Relaxed structures: I4/mcm CuAl2(101) on Pnnm RuSb2(010)

4 cells of CuAl2(101) on 5 of RuSb2(010), with [010] along [100]; the film is strained by +4.3% and −0.5% in the plane and −2.0% along its normal. The learned potential PET-MAD placed the film on the substrate, for up to three pairs of terminations. DFT then relaxed up to 6 Å on each side of the interface, with the rest of the substrate held and the rest of the film rigid, and the same atoms of each slab alone.

The interface (56 Al, 28 Cu, 35 Ru and 70 Sb atoms), relaxed in r2SCAN+rVV10:
189
Lattice="0 5.9599 0 -16.0062 0 0 0 0 48" pbc="T T F"
Sb -14.407 4.1 6.566
Sb -11.205 4.1 6.566
Sb -8.004 4.1 6.566
Sb -4.803 4.1 6.566
Sb -1.602 4.1 6.566
Ru -12.804 5.875 7.704
Ru -9.602 5.875 7.704
Ru -6.401 5.875 7.704
Ru -3.2 5.875 7.704
Ru 0.001 5.875 7.704
Sb -14.403 1.877 8.481
Sb -11.202 1.877 8.481
Sb -8 1.877 8.481
Sb -4.799 1.877 8.481
Sb -1.598 1.877 8.481
Sb -12.807 4.862 10.008
Sb -9.605 4.862 10.008
Sb -6.404 4.862 10.008
Sb -3.203 4.862 10.008
Sb -0.002 4.862 10.008
Ru -14.409 2.97 10.923
Ru -11.207 2.97 10.923
Ru -8.006 2.97 10.923
Ru -4.805 2.97 10.923
Ru -1.604 2.97 10.923
Sb -12.805 1.085 11.875
Sb -9.604 1.085 11.875
Sb -6.402 1.085 11.875
Sb -3.201 1.085 11.875
Sb 0 1.085 11.875
Sb -14.405 4.065 13.327
Sb -11.204 4.065 13.327
Sb -8.003 4.065 13.327
Sb -4.802 4.065 13.327
Sb -1.601 4.065 13.327
Ru -12.805 0 14.275
Ru -9.604 0 14.275
Ru -6.402 0 14.275
Ru -3.201 0 14.275
Ru 0 0 14.275
Sb -14.405 1.895 15.223
Sb -11.204 1.895 15.223
Sb -8.003 1.895 15.223
Sb -4.802 1.895 15.223
Sb -1.601 1.895 15.223
Sb -12.805 4.875 16.675
Sb -9.604 4.875 16.675
Sb -6.402 4.875 16.675
Sb -3.201 4.875 16.675
Sb 0 4.875 16.675
Ru -14.405 2.98 17.623
Ru -11.204 2.98 17.623
Ru -8.003 2.98 17.623
Ru -4.802 2.98 17.623
Ru -1.601 2.98 17.623
Sb -12.805 1.085 18.571
Sb -9.604 1.085 18.571
Sb -6.402 1.085 18.571
Sb -3.201 1.085 18.571
Sb 0 1.085 18.571
Sb -14.405 4.065 20.024
Sb -11.204 4.065 20.024
Sb -8.003 4.065 20.024
Sb -4.802 4.065 20.024
Sb -1.601 4.065 20.024
Ru -12.805 0 20.972
Ru -9.604 0 20.972
Ru -6.402 0 20.972
Ru -3.201 0 20.972
Ru 0 0 20.972
Sb -14.405 1.895 21.919
Sb -11.204 1.895 21.919
Sb -8.003 1.895 21.919
Sb -4.802 1.895 21.919
Sb -1.601 1.895 21.919
Sb -12.805 4.875 23.372
Sb -9.604 4.875 23.372
Sb -6.402 4.875 23.372
Sb -3.201 4.875 23.372
Sb 0 4.875 23.372
Ru -14.45 2.971 24.333
Ru -7.983 2.994 24.328
Ru -4.797 2.994 24.307
Ru -1.593 2.98 24.277
Ru -11.19 3.002 24.363
Sb -3.192 1.102 25.23
Sb -12.84 1.089 25.257
Sb -9.56 1.094 25.311
Sb -6.378 1.098 25.296
Sb -0.009 1.07 25.285
Sb -1.607 4.196 26.527
Sb -4.777 4.195 26.618
Sb -7.91 4.169 26.651
Sb -14.489 4.006 26.752
Sb -11.218 4.316 26.763
Ru -3.159 0.033 27.719
Ru -13.164 5.95 27.666
Ru -6.272 0.021 27.811
Ru -0.102 5.918 27.804
Ru -9.309 5.951 27.874
Sb -11.275 1.784 28.211
Sb -1.554 2.036 28.401
Sb -4.766 2.057 28.415
Sb -7.886 2.117 28.61
Sb -14.478 1.883 28.771
Al -1.839 4.588 29.398
Al -9.587 4.144 29.692
Cu -14.397 4.371 29.828
Al -4.619 5.465 29.824
Al -12.216 5.568 29.918
Cu -6.364 3.75 30.177
Al -7.618 5.832 30.161
Cu -10.072 0.934 30.352
Cu -2.557 0.863 30.377
Al -0.071 0.148 30.655
Al -11.934 2.991 30.701
Al -4.075 2.978 30.908
Al -14.424 2.036 31.714
Al -6.65 1.824 31.785
Al -2.472 4.908 31.941
Cu -16 3.972 31.993
Cu -8.094 4.048 31.996
Al -10.468 5.02 31.995
Cu -4.155 0.867 32.125
Cu -12.024 0.995 32.055
Al -13.686 4.976 32.279
Al -1.572 1.918 32.412
Al -5.687 4.844 32.422
Al -9.603 2.014 32.507
Al -0.005 0.002 33.602
Al -8.05 0.054 33.615
Al -4.041 2.979 33.648
Al -12.087 3.088 33.572
Cu -13.636 1.02 33.926
Cu -5.659 1.003 33.966
Cu -9.609 4.025 33.992
Cu -1.575 3.954 33.955
Al -7.248 3.037 34.242
Al -3.228 0.079 34.338
Al -15.206 3.05 34.253
Al -11.283 0.119 34.367
Al -9.624 1.955 35.429
Al -1.621 1.955 35.429
Al -13.625 4.935 35.429
Al -5.622 4.935 35.429
Cu -15.22 0.997 35.784
Cu -7.217 0.997 35.784
Cu -11.218 3.977 35.784
Cu -3.215 3.977 35.784
Al -12.815 1.956 36.142
Al -4.812 1.956 36.142
Al -8.813 4.936 36.142
Al -0.81 4.936 36.142
Al -11.214 0.064 37.256
Al -3.211 0.064 37.256
Al -15.216 3.044 37.256
Al -7.213 3.044 37.256
Cu -8.807 1.026 37.599
Cu -0.804 1.026 37.599
Cu -12.809 4.006 37.599
Cu -4.806 4.006 37.599
Al -14.391 0.063 37.965
Al -6.388 0.063 37.965
Al -10.39 3.043 37.965
Al -2.387 3.043 37.965
Al -12.76 1.974 39.071
Al -4.757 1.974 39.071
Al -8.759 4.954 39.071
Al -0.756 4.954 39.071
Cu -10.41 0.979 39.432
Cu -2.407 0.979 39.432
Cu -14.411 3.959 39.432
Cu -6.408 3.959 39.432
Al -8.06 1.967 39.813
Al -0.057 1.967 39.813
Al -12.062 4.947 39.813
Al -4.059 4.947 39.813
Al -14.444 0.001 40.911
Al -6.441 0.001 40.911
Al -10.442 2.98 40.911
Al -2.439 2.98 40.911
Cu -12.09 1.047 41.313
Cu -4.087 1.047 41.313
Cu -8.088 4.027 41.313
Cu -0.085 4.027 41.313
Al -13.988 2.619 41.509
Al -5.985 2.619 41.509
Al -9.986 5.599 41.509
Al -1.983 5.599 41.509

The strained slab of I4/mcm CuAl2(101) alone (56 Al and 28 Cu atoms), relaxed in r2SCAN+rVV10:
84
Lattice="0 5.9599 0 -16.0062 0 0 0 0 25.6" pbc="T T F"
Al -8.48 2.603 7.038
Al -0.477 2.602 7.038
Al -12.481 5.582 7.038
Al -4.478 5.582 7.038
Cu -10.383 1.008 7.295
Cu -2.38 1.007 7.295
Cu -14.385 3.987 7.295
Cu -6.381 3.987 7.295
Al -12.048 2.944 7.685
Al -4.045 2.944 7.684
Al -8.046 5.924 7.684
Al -0.043 5.924 7.685
Al -14.423 1.929 8.774
Al -6.42 1.929 8.774
Al -10.421 4.909 8.774
Al -2.419 4.909 8.774
Cu -12.053 0.941 9.156
Cu -4.05 0.941 9.157
Cu -8.052 3.921 9.157
Cu -0.049 3.921 9.156
Al -9.675 1.926 9.495
Al -1.672 1.926 9.495
Al -13.677 4.906 9.495
Al -5.674 4.906 9.495
Al -8.055 0.02 10.618
Al -0.051 0.019 10.618
Al -12.056 3 10.618
Al -4.053 3 10.618
Cu -13.655 1.004 10.976
Cu -5.652 1.004 10.976
Cu -9.654 3.984 10.976
Cu -1.651 3.984 10.976
Al -11.243 0.037 11.337
Al -3.24 0.036 11.337
Al -15.245 3.017 11.337
Al -7.242 3.017 11.337
Al -9.639 1.923 12.443
Al -1.636 1.923 12.443
Al -13.641 4.903 12.443
Al -5.638 4.903 12.443
Cu -15.235 0.965 12.797
Cu -7.232 0.965 12.797
Cu -11.233 3.945 12.797
Cu -3.231 3.945 12.797
Al -12.831 1.923 13.155
Al -4.827 1.923 13.155
Al -8.829 4.903 13.155
Al -0.826 4.903 13.155
Al -11.229 0.031 14.269
Al -3.227 0.031 14.269
Al -15.231 3.011 14.269
Al -7.228 3.011 14.269
Cu -8.823 0.993 14.613
Cu -0.82 0.993 14.613
Cu -12.824 3.973 14.613
Cu -4.821 3.973 14.613
Al -14.407 0.031 14.979
Al -6.404 0.031 14.979
Al -10.405 3.01 14.979
Al -2.402 3.01 14.979
Al -12.776 1.941 16.084
Al -4.773 1.941 16.084
Al -8.774 4.921 16.084
Al -0.771 4.921 16.084
Cu -10.425 0.947 16.445
Cu -2.422 0.947 16.445
Cu -14.427 3.927 16.445
Cu -6.424 3.927 16.445
Al -8.076 1.935 16.827
Al -0.072 1.935 16.827
Al -12.077 4.915 16.827
Al -4.074 4.915 16.827
Al -10.458 2.948 17.925
Al -2.454 2.948 17.925
Al -14.459 5.928 17.925
Al -6.456 5.928 17.925
Cu -12.105 1.014 18.326
Cu -4.102 1.014 18.326
Cu -8.104 3.994 18.326
Cu -0.101 3.994 18.326
Al -14.003 2.586 18.522
Al -6 2.586 18.522
Al -10.002 5.566 18.522
Al -1.999 5.566 18.522
